Relaxed point defects in Hg2CdTeSe2 (Cmc21)

Each is one defect in a periodic cell, named by the atoms that it adds and removes. Nearby atoms may have rearranged, and its site needn't be the most stable one. Unless it was free, the lattice is the bulk crystal's, which may come from another functional.

One Cd vacancy (Cd7Hg16Se16Te8, charge -2), relaxed in HSE06:
47
Lattice="0 7.655 -7.2613 0 7.655 7.2613 13.2524 0 0" pbc="T T T"
Te 0 5.118 -4.614
Se 4.365 5.091 -4.605
Se 8.899 5.094 -4.612
Te 6.625 8.968 -4.603
Se 2.033 9.031 -4.491
Se 11.223 9.033 -4.493
Cd 6.633 6.245 -3.84
Hg 2.278 6.559 -3.691
Hg 10.978 6.564 -3.675
Hg 4.237 10.16 -3.679
Hg 9.014 10.156 -3.688
Te 0.004 10.2 -1.346
Te 13.247 2.527 -0.956
Te 6.621 6.345 -0.997
Se 2.224 6.42 -0.963
Se 11.032 6.42 -0.955
Se 4.363 10.192 -0.961
Se 8.883 10.2 -0.968
Te 6.622 14.027 -0.959
Se 2.208 14.07 -0.984
Se 11.048 14.07 -0.994
Se 4.349 2.565 -0.923
Se 8.904 2.57 -0.929
Cd 6.629 1.442 -0.173
Cd 6.627 9.064 -0.186
Cd 0 12.752 -0.186
Cd 0.006 5.242 -0.069
Hg 4.291 12.692 -0.065
Hg 8.959 12.705 -0.074
Hg 4.303 5.089 0.045
Hg 8.941 5.096 0.036
Hg 2.076 8.973 -0.015
Hg 11.168 8.99 -0.029
Hg 2.239 1.189 0.175
Hg 11.001 1.178 0.173
Te 0 4.789 2.714
Se 4.374 5.083 2.71
Se 8.885 5.082 2.704
Se 2.235 8.904 2.665
Se 11.022 8.916 2.658
Te 6.626 8.955 2.656
Cd 6.633 6.233 3.472
Hg 2.088 6.369 3.537
Hg 11.166 6.381 3.516
Cd 0.006 10.088 3.502
Hg 4.333 10.262 3.67
Hg 8.918 10.265 3.663
